Relaxed structures from a DFT study of an adlayer of tmeda on Si-terminated CoSi2(111)

They can include metastable forms and reference structures, such as a clean host or a free molecule. Learned potentials proposed many of the starting structures, and made any amorphous part.

A slab (C18Co36H48N6Si72), relaxed in rev-vdW-DF2 with the first 54 atoms held:
180
Lattice="11.3475 0 0 -5.6737 9.8272 0 0 0 30" pbc="T T F"
Si 0 2.184 6
Si 3.783 2.184 6
Si 7.565 2.184 6
Si -1.891 5.46 6
Si 1.891 5.46 6
Si 5.674 5.46 6
Si -3.782 8.735 6
Si 0 8.735 6
Si 3.783 8.735 6
Co 1.891 1.092 6.772
Co 5.674 1.092 6.772
Co 9.456 1.092 6.772
Co 0 4.368 6.772
Co 3.783 4.368 6.772
Co 7.565 4.368 6.772
Co -1.891 7.643 6.772
Co 1.891 7.643 6.772
Co 5.674 7.643 6.772
Si 0 0 7.544
Si 3.783 0 7.544
Si 7.565 0 7.544
Si -1.891 3.276 7.544
Si 1.891 3.276 7.544
Si 5.674 3.276 7.544
Si -3.783 6.552 7.544
Si 0 6.552 7.544
Si 3.783 6.552 7.544
Si 1.891 1.092 9.088
Si 5.674 1.092 9.088
Si 9.456 1.092 9.088
Si 0 4.368 9.088
Si 3.783 4.368 9.088
Si 7.565 4.368 9.088
Si -1.891 7.643 9.088
Si 1.891 7.643 9.088
Si 5.674 7.643 9.088
Co 0 0 9.861
Co 3.783 0 9.861
Co 7.565 0 9.861
Co -1.891 3.276 9.861
Co 1.891 3.276 9.861
Co 5.674 3.276 9.861
Co -3.783 6.552 9.861
Co 0 6.552 9.861
Co 3.783 6.552 9.861
Si 0 2.184 10.633
Si 3.783 2.184 10.633
Si 7.565 2.184 10.633
Si -1.891 5.46 10.633
Si 1.891 5.46 10.633
Si 5.674 5.46 10.633
Si -3.782 8.735 10.633
Si 0 8.735 10.633
Si 3.783 8.735 10.633
Si -1.856 3.255 12.191
Si 1.927 3.255 12.194
Si 5.709 3.254 12.195
Si -3.747 6.531 12.194
Si 0.035 6.53 12.195
Si 3.817 6.531 12.191
Si -5.639 9.805 12.195
Si -1.856 9.806 12.191
Si 1.927 9.806 12.194
Co 0.031 2.165 12.936
Co 3.814 2.164 12.937
Co 7.597 2.164 12.937
Co -1.859 5.441 12.937
Co 1.924 5.44 12.937
Co 5.705 5.441 12.936
Co -3.75 8.715 12.937
Co 0.032 8.717 12.936
Co 3.814 8.716 12.937
Si 1.92 1.074 13.707
Si 5.697 1.074 13.709
Si 9.482 1.08 13.708
Si 0.023 4.35 13.709
Si 7.594 4.35 13.707
Si 3.809 4.356 13.708
Si -1.865 7.632 13.709
Si 1.92 7.625 13.707
Si 5.696 7.626 13.709
Si 0.03 2.166 15.258
Si 3.809 2.169 15.26
Si 7.591 2.166 15.26
Si -1.865 5.445 15.26
Si 1.917 5.442 15.26
Si 5.704 5.441 15.258
Si -3.757 8.717 15.261
Si 0.03 8.717 15.258
Si 3.809 8.721 15.26
Co 1.93 1.067 16.008
Co 5.686 1.067 16.011
Co 9.481 1.095 16.01
Co 0.012 4.343 16.01
Co 7.603 4.343 16.008
Co 3.807 4.371 16.009
Co -1.867 7.647 16.01
Co 1.93 7.619 16.009
Co 5.685 7.619 16.011
Si 5.691 3.262 16.648
Si 0.017 6.538 16.648
Si -5.657 9.814 16.648
Si 1.911 3.258 16.655
Si -3.762 6.535 16.657
Si 1.912 9.81 16.657
Si -1.868 3.269 16.789
Si 3.805 6.544 16.789
Si -1.868 9.821 16.789
H 8.007 1.768 18.65
H 2.346 5.026 18.644
H -3.336 8.316 18.65
H 4.804 1.806 19.037
H 3.029 1.949 19.049
H 0.17 2.898 18.953
N 9.449 3.252 18.97
H -0.864 5.078 19.036
H -2.639 5.226 19.047
H 5.845 6.189 18.956
N 3.773 6.522 18.972
H 4.789 8.359 19.042
H 0.171 9.455 18.954
N -1.899 9.803 18.971
H 1.691 0.057 19.13
H 10.511 1.433 19.099
H 7.365 3.338 19.132
H 4.853 4.713 19.096
H 1.688 6.587 19.131
H -0.832 7.987 19.1
H 3.012 8.488 19.055
C 3.879 1.373 19.448
C -0.731 2.477 19.428
C 8.159 2.61 19.352
C -1.791 4.648 19.447
C 4.948 5.757 19.429
C 2.489 5.866 19.35
C -0.729 9.032 19.429
C -3.187 9.158 19.352
C 3.866 7.918 19.452
H 3.89 1.399 20.55
H -0.641 2.534 20.526
H -1.779 4.674 20.548
H 5.036 5.811 20.527
H -0.639 9.089 20.528
H 3.879 7.941 20.554
H 7.06 1.511 20.805
C 8.05 2.033 20.758
H 1.399 4.746 20.794
C 2.382 5.281 20.753
H -4.285 8.055 20.803
C -3.297 8.581 20.758
H 8.812 1.247 20.895
H 3.154 4.505 20.889
H -2.532 7.799 20.897
H 1.393 1.25 20.955
H 7.075 4.531 20.959
H 1.376 7.766 20.958
C 1.414 0.665 21.884
N 8.189 2.984 21.86
C 7.099 3.947 21.888
N 2.504 6.229 21.86
C 1.402 7.179 21.886
N -3.166 9.533 21.86
H 0.42 0.171 22.002
H 6.104 3.456 22.012
H 0.412 6.675 22.002
H 1.553 1.365 22.721
H 7.245 4.647 22.724
H 1.534 7.878 22.726
H 9.153 1.596 23.108
C 8.29 2.279 23.128
H 3.475 4.846 23.107
C 2.605 5.519 23.125
H -2.204 8.147 23.112
C -3.068 8.828 23.129
H 1.699 4.906 23.343
H 7.379 1.678 23.356
H -3.979 8.223 23.352
H 8.437 3 23.946
H 2.737 6.237 23.948
H -2.928 9.549 23.948

A slab (C18Co36H48N6Si72), relaxed in rev-vdW-DF2 with the first 54 atoms held:
180
Lattice="11.3475 0 0 -5.6737 9.8272 0 0 0 30" pbc="T T F"
Si 0 2.184 6
Si 3.783 2.184 6
Si 7.565 2.184 6
Si -1.891 5.46 6
Si 1.891 5.46 6
Si 5.674 5.46 6
Si -3.782 8.735 6
Si 0 8.735 6
Si 3.783 8.735 6
Co 1.891 1.092 6.772
Co 5.674 1.092 6.772
Co 9.456 1.092 6.772
Co 0 4.368 6.772
Co 3.783 4.368 6.772
Co 7.565 4.368 6.772
Co -1.891 7.643 6.772
Co 1.891 7.643 6.772
Co 5.674 7.643 6.772
Si 0 0 7.544
Si 3.783 0 7.544
Si 7.565 0 7.544
Si -1.891 3.276 7.544
Si 1.891 3.276 7.544
Si 5.674 3.276 7.544
Si -3.783 6.552 7.544
Si 0 6.552 7.544
Si 3.783 6.552 7.544
Si 1.891 1.092 9.088
Si 5.674 1.092 9.088
Si 9.456 1.092 9.088
Si 0 4.368 9.088
Si 3.783 4.368 9.088
Si 7.565 4.368 9.088
Si -1.891 7.643 9.088
Si 1.891 7.643 9.088
Si 5.674 7.643 9.088
Co 0 0 9.861
Co 3.783 0 9.861
Co 7.565 0 9.861
Co -1.891 3.276 9.861
Co 1.891 3.276 9.861
Co 5.674 3.276 9.861
Co -3.783 6.552 9.861
Co 0 6.552 9.861
Co 3.783 6.552 9.861
Si 0 2.184 10.633
Si 3.783 2.184 10.633
Si 7.565 2.184 10.633
Si -1.891 5.46 10.633
Si 1.891 5.46 10.633
Si 5.674 5.46 10.633
Si -3.782 8.735 10.633
Si 0 8.735 10.633
Si 3.783 8.735 10.633
Si -1.856 3.256 12.191
Si 1.927 3.255 12.194
Si 5.709 3.254 12.195
Si -3.747 6.531 12.194
Si 0.035 6.53 12.195
Si 3.817 6.531 12.191
Si -5.638 9.806 12.195
Si -1.856 9.807 12.191
Si 1.927 9.807 12.194
Co 0.032 2.166 12.936
Co 3.814 2.165 12.938
Co 7.597 2.164 12.937
Co -1.859 5.441 12.938
Co 1.924 5.44 12.937
Co 5.705 5.441 12.936
Co -3.75 8.716 12.937
Co 0.032 8.717 12.936
Co 3.814 8.716 12.938
Si 1.92 1.074 13.707
Si 5.697 1.075 13.709
Si 9.482 1.081 13.709
Si 0.023 4.35 13.709
Si 3.809 4.356 13.709
Si 7.594 4.35 13.707
Si -1.865 7.632 13.709
Si 1.92 7.626 13.707
Si 5.697 7.626 13.709
Si 0.03 2.167 15.258
Si 3.809 2.17 15.26
Si 7.591 2.167 15.261
Si -1.864 5.446 15.26
Si 1.917 5.443 15.261
Si 5.704 5.442 15.258
Si -3.756 8.718 15.261
Si 0.03 8.718 15.258
Si 3.809 8.722 15.26
Co 1.93 1.068 16.009
Co 5.686 1.068 16.011
Co 9.481 1.096 16.01
Co 0.012 4.344 16.011
Co 7.604 4.344 16.009
Co 3.807 4.372 16.01
Co -1.866 7.648 16.01
Co 1.93 7.62 16.009
Co 5.686 7.62 16.011
Si 5.691 3.263 16.648
Si 0.017 6.539 16.648
Si -5.656 9.815 16.648
Si 1.912 3.26 16.657
Si -3.762 6.535 16.657
Si 1.912 9.811 16.657
Si -1.868 3.27 16.79
Si 3.805 6.546 16.79
Si -1.868 9.822 16.79
H 8.011 1.766 18.651
H 2.337 5.042 18.652
H -3.336 8.316 18.65
H 4.805 1.806 19.039
H 0.172 2.904 18.954
N 9.45 3.253 18.972
H -0.867 5.081 19.039
H 5.846 6.179 18.953
N 3.776 6.529 18.972
H 4.808 8.357 19.039
H 3.033 8.502 19.05
H 0.172 9.457 18.954
N -1.898 9.803 18.972
H 1.691 0.057 19.134
H 10.516 1.436 19.099
H 3.03 1.949 19.051
H 7.366 3.334 19.134
H 4.841 4.712 19.1
H -2.642 5.226 19.051
H 1.692 6.611 19.133
H -0.83 7.988 19.099
C 3.879 1.373 19.45
C -0.728 2.481 19.429
C 8.162 2.608 19.354
C -1.793 4.649 19.449
C 4.946 5.756 19.429
C 2.488 5.885 19.354
C 3.882 7.925 19.449
C -0.728 9.032 19.429
C -3.186 9.158 19.354
H -0.638 2.538 20.527
H 5.036 5.814 20.527
H -0.638 9.089 20.527
H 3.892 1.398 20.551
H -1.78 4.675 20.551
H 3.894 7.951 20.551
H 7.064 1.506 20.806
C 8.053 2.03 20.76
H 1.389 4.785 20.807
C 2.378 5.308 20.76
H -4.283 8.054 20.805
C -3.294 8.579 20.759
H 8.816 1.246 20.896
H 3.142 4.524 20.898
H -2.53 7.795 20.895
H 1.398 1.247 20.962
H 7.074 4.527 20.962
H 1.401 7.805 20.96
C 1.423 0.662 21.891
N 8.189 2.98 21.863
C 7.098 3.942 21.891
N 2.515 6.259 21.863
C 1.424 7.222 21.889
N -3.159 9.528 21.863
H 0.429 0.168 22.015
H 6.103 3.45 22.014
H 0.429 6.729 22.013
H 1.566 1.361 22.729
H 7.242 4.642 22.728
H 1.568 7.922 22.726
H 9.153 1.593 23.111
C 8.289 2.274 23.131
H 3.478 4.873 23.113
C 2.615 5.555 23.131
H -2.193 8.141 23.11
C -3.058 8.822 23.13
H 7.378 1.671 23.356
H 1.703 4.952 23.357
H -3.968 8.217 23.355
H 8.432 2.994 23.949
H 2.758 6.275 23.949
H -2.915 9.541 23.949

A slab (C18Co36H48N6Si72), relaxed in rev-vdW-DF2 with the first 54 atoms held:
180
Lattice="11.3475 0 0 -5.6737 9.8272 0 0 0 30" pbc="T T F"
Si 0 2.184 6
Si 3.783 2.184 6
Si 7.565 2.184 6
Si -1.891 5.46 6
Si 1.891 5.46 6
Si 5.674 5.46 6
Si -3.782 8.735 6
Si 0 8.735 6
Si 3.783 8.735 6
Co 1.891 1.092 6.772
Co 5.674 1.092 6.772
Co 9.456 1.092 6.772
Co 0 4.368 6.772
Co 3.783 4.368 6.772
Co 7.565 4.368 6.772
Co -1.891 7.643 6.772
Co 1.891 7.643 6.772
Co 5.674 7.643 6.772
Si 0 0 7.544
Si 3.783 0 7.544
Si 7.565 0 7.544
Si -1.891 3.276 7.544
Si 1.891 3.276 7.544
Si 5.674 3.276 7.544
Si -3.783 6.552 7.544
Si 0 6.552 7.544
Si 3.783 6.552 7.544
Si 1.891 1.092 9.088
Si 5.674 1.092 9.088
Si 9.456 1.092 9.088
Si 0 4.368 9.088
Si 3.783 4.368 9.088
Si 7.565 4.368 9.088
Si -1.891 7.643 9.088
Si 1.891 7.643 9.088
Si 5.674 7.643 9.088
Co 0 0 9.861
Co 3.783 0 9.861
Co 7.565 0 9.861
Co -1.891 3.276 9.861
Co 1.891 3.276 9.861
Co 5.674 3.276 9.861
Co -3.783 6.552 9.861
Co 0 6.552 9.861
Co 3.783 6.552 9.861
Si 0 2.184 10.633
Si 3.783 2.184 10.633
Si 7.565 2.184 10.633
Si -1.891 5.46 10.633
Si 1.891 5.46 10.633
Si 5.674 5.46 10.633
Si -3.782 8.735 10.633
Si 0 8.735 10.633
Si 3.783 8.735 10.633
Si -1.855 3.256 12.194
Si 1.922 3.257 12.19
Si 5.71 3.259 12.195
Si -3.744 6.534 12.191
Si 0.035 6.532 12.194
Si 3.817 6.534 12.194
Si -5.637 9.809 12.195
Si -1.856 9.807 12.194
Si 1.927 9.809 12.191
Co 0.029 2.166 12.941
Co 3.812 2.168 12.934
Co 7.598 2.167 12.938
Co -1.858 5.441 12.937
Co 1.922 5.443 12.937
Co 5.708 5.447 12.935
Co -3.749 8.719 12.937
Co 0.033 8.717 12.935
Co 3.815 8.72 12.938
Si 1.916 1.082 13.709
Si 5.702 1.077 13.699
Si 9.478 1.077 13.717
Si 0.03 4.351 13.714
Si 3.806 4.355 13.698
Si 7.592 4.358 13.708
Si -1.868 7.627 13.708
Si 1.918 7.634 13.708
Si 5.704 7.631 13.711
Si 0.02 2.166 15.265
Si 3.806 2.172 15.256
Si 7.594 2.171 15.261
Si -1.857 5.44 15.26
Si 1.916 5.448 15.26
Si 5.705 5.455 15.254
Si -3.754 8.726 15.259
Si 0.026 8.72 15.257
Si 3.815 8.723 15.26
Co 1.915 1.097 16.011
Co 5.707 1.074 15.995
Co 9.461 1.068 16.026
Co 0.042 4.342 16.019
Co 3.796 4.356 15.993
Co 7.594 4.373 16.009
Co -1.88 7.62 16.007
Co 1.918 7.648 16.009
Co 5.717 7.63 16.017
Si 5.691 3.278 16.622
Si 0.021 6.54 16.648
Si 3.809 6.552 16.649
Si -1.869 9.818 16.648
Si -1.873 3.261 16.671
Si -5.652 9.821 16.669
Si 1.924 3.264 16.791
Si -3.765 6.541 16.786
Si 1.897 9.812 16.787
H 6.368 1.744 18.741
H 2.725 5.238 18.655
H -3.02 8.497 18.777
H 3.202 1.586 18.948
H -2.511 4.838 18.916
N 7.481 0.009 19.003
H 8.082 2.011 19.038
H -0.101 3.104 19.035
H 4.093 3.135 19.037
N 1.994 3.304 18.956
H 6.419 4.805 19.037
N -3.744 6.539 18.982
H 0.898 7.947 18.973
H 3.288 8.345 19.046
H 9.572 0.19 19.136
H 0.813 1.569 19.086
H 1.022 5.151 19.103
H 5.509 6.339 19.072
H -1.644 6.391 19.053
H -0.239 9.32 19.055
H -4.732 8.365 19.198
C 2.015 4.742 19.344
C 7.214 1.421 19.376
C 3.208 2.59 19.398
C -2.522 5.827 19.401
C -3.735 7.959 19.424
C 0.723 8.934 19.428
C 0.788 2.606 19.453
C 6.403 5.824 19.455
C 3.109 9.338 19.49
H 3.224 2.497 20.496
H -2.496 5.705 20.497
H 0.699 8.836 20.528
H 0.775 2.625 20.553
H 6.377 5.776 20.558
H 3.111 9.284 20.591
H 9.434 2.36 20.668
C 6.835 1.718 20.821
H 6.478 2.779 20.842
C 2.464 5.086 20.759
H 2.542 6.203 20.797
H 5.59 9.298 20.775
H 3.486 4.707 20.926
H -0.215 4.973 20.891
C -3.351 8.184 20.89
H -2.257 8.094 20.995
H 5.966 1.103 21.11
N -3.734 9.525 21.323
H -3.8 7.411 21.559
C -5.152 9.598 21.64
C 8.973 2.459 21.66
N 7.882 1.51 21.822
H 8.628 3.515 21.776
N 1.623 4.591 21.849
C 0.303 5.203 21.831
H 0.251 0.804 21.899
H 0.351 6.314 21.935
H 3.808 0.159 22.162
C 2.743 0.163 22.44
H 9.747 2.268 22.418
H 5.924 8.939 22.499
H 2.457 1.195 22.696
H -0.302 4.806 22.66
H 3.247 4.293 23.147
C 2.275 4.808 23.131
C 7.328 1.592 23.163
H 6.541 0.834 23.291
H 2.453 5.888 23.342
H 6.884 2.593 23.381
H -3.054 9.362 23.354
H 8.117 1.401 23.906
H 1.652 4.4 23.941

A slab (C18Co36H48N6Si72), relaxed in rev-vdW-DF2 with the first 54 atoms held:
180
Lattice="11.3475 0 0 -5.6737 9.8272 0 0 0 30" pbc="T T F"
Si 0 2.184 6
Si 3.783 2.184 6
Si 7.565 2.184 6
Si -1.891 5.46 6
Si 1.891 5.46 6
Si 5.674 5.46 6
Si -3.782 8.735 6
Si 0 8.735 6
Si 3.783 8.735 6
Co 1.891 1.092 6.772
Co 5.674 1.092 6.772
Co 9.456 1.092 6.772
Co 0 4.368 6.772
Co 3.783 4.368 6.772
Co 7.565 4.368 6.772
Co -1.891 7.643 6.772
Co 1.891 7.643 6.772
Co 5.674 7.643 6.772
Si 0 0 7.544
Si 3.783 0 7.544
Si 7.565 0 7.544
Si -1.891 3.276 7.544
Si 1.891 3.276 7.544
Si 5.674 3.276 7.544
Si -3.783 6.552 7.544
Si 0 6.552 7.544
Si 3.783 6.552 7.544
Si 1.891 1.092 9.088
Si 5.674 1.092 9.088
Si 9.456 1.092 9.088
Si 0 4.368 9.088
Si 3.783 4.368 9.088
Si 7.565 4.368 9.088
Si -1.891 7.643 9.088
Si 1.891 7.643 9.088
Si 5.674 7.643 9.088
Co 0 0 9.861
Co 3.783 0 9.861
Co 7.565 0 9.861
Co -1.891 3.276 9.861
Co 1.891 3.276 9.861
Co 5.674 3.276 9.861
Co -3.783 6.552 9.861
Co 0 6.552 9.861
Co 3.783 6.552 9.861
Si 0 2.184 10.633
Si 3.783 2.184 10.633
Si 7.565 2.184 10.633
Si -1.891 5.46 10.633
Si 1.891 5.46 10.633
Si 5.674 5.46 10.633
Si -3.782 8.735 10.633
Si 0 8.735 10.633
Si 3.783 8.735 10.633
Si -1.856 3.255 12.194
Si 1.925 3.256 12.19
Si 5.71 3.256 12.194
Si -3.748 6.532 12.191
Si 0.036 6.532 12.194
Si 3.818 6.53 12.194
Si -5.638 9.807 12.194
Si -1.856 9.806 12.194
Si 1.926 9.806 12.191
Co 0.031 2.165 12.938
Co 3.814 2.166 12.936
Co 7.597 2.165 12.937
Co -1.86 5.443 12.935
Co 1.924 5.442 12.937
Co 5.706 5.442 12.937
Co -3.751 8.716 12.937
Co 0.032 8.717 12.938
Co 3.814 8.716 12.937
Si 1.917 1.08 13.706
Si 5.702 1.076 13.707
Si 9.479 1.074 13.708
Si 0.029 4.352 13.704
Si 3.806 4.351 13.707
Si 7.592 4.356 13.707
Si -1.869 7.627 13.71
Si 1.917 7.632 13.71
Si 5.703 7.627 13.711
Si 0.025 2.165 15.261
Si 3.811 2.167 15.259
Si 7.59 2.168 15.26
Si -1.861 5.445 15.256
Si 1.918 5.446 15.26
Si 5.7 5.443 15.258
Si -3.757 8.721 15.259
Si 0.024 8.718 15.261
Si 3.813 8.717 15.259
Co 1.915 1.092 16.006
Co 5.71 1.072 16.009
Co 9.464 1.065 16.009
Co 0.04 4.348 16.004
Co 3.793 4.344 16.007
Co 7.59 4.37 16.008
Co -1.883 7.619 16.013
Co 1.916 7.644 16.012
Co 5.714 7.622 16.016
Si -1.867 3.268 16.635
Si 3.807 6.54 16.649
Si -1.873 9.815 16.65
Si 5.694 3.266 16.655
Si 0.02 6.544 16.658
Si -5.655 9.817 16.662
Si 1.909 3.26 16.787
Si -3.767 6.538 16.788
Si 1.9 9.809 16.786
H 8.478 1.871 18.667
H 2.557 5.254 18.662
H -3.027 8.489 18.807
H 3.162 1.597 18.94
N 1.908 3.281 18.94
H -2.511 4.838 18.907
N 7.574 0.021 18.99
H 0.775 1.513 19.023
H -0.184 3.021 18.991
H 6.418 4.788 19.039
N -3.754 6.529 18.992
H 2.953 8.036 18.977
H 0.551 8.238 19.049
H 3.975 9.494 19.047
H 5.469 0.023 19.105
H 6.771 1.949 19.098
H 4.011 3.167 19.066
H 0.866 5.086 19.134
H 5.499 6.317 19.066
H -1.653 6.393 19.084
H -4.746 8.353 19.201
C 7.721 1.455 19.358
C 0.715 2.541 19.409
C 3.132 2.596 19.402
C 1.878 4.715 19.35
C -2.532 5.817 19.41
C -3.752 7.946 19.44
C 3.048 9.036 19.427
C 6.393 5.807 19.456
C 0.639 9.25 19.476
H 0.69 2.537 20.508
H 3.119 2.491 20.499
H -2.515 5.675 20.505
H 3.074 8.951 20.528
H 6.359 5.758 20.559
H 0.636 9.211 20.578
C 8.186 1.785 20.77
H 8.388 2.886 20.782
C 2.333 5.045 20.767
H 2.325 6.162 20.845
H 5.569 9.322 20.762
H 5.506 2.003 20.877
H 3.384 4.739 20.896
C -3.39 8.16 20.914
H 9.157 1.3 20.962
H -0.327 4.741 20.963
H -2.299 8.058 21.035
N -3.765 9.501 21.355
H -3.858 7.385 21.57
C -5.186 9.593 21.645
C 6.048 2.191 21.813
H 0.23 0.798 21.924
N 7.28 1.418 21.858
H 6.237 3.289 21.888
N 1.559 4.445 21.854
C 0.199 4.961 21.901
H 0.171 6.065 22.062
H 3.765 0.072 22.247
C 2.695 0.109 22.498
H 5.86 8.92 22.485
H 5.396 1.897 22.649
H -0.353 4.479 22.721
H 2.432 1.147 22.752
C 7.942 1.58 23.142
H 3.238 4.194 23.09
C 2.233 4.641 23.128
H 8.843 0.949 23.181
H 8.251 2.636 23.332
H 2.344 5.719 23.392
H -3.147 9.306 23.403
H 1.664 4.151 23.931
H 7.268 1.271 23.954
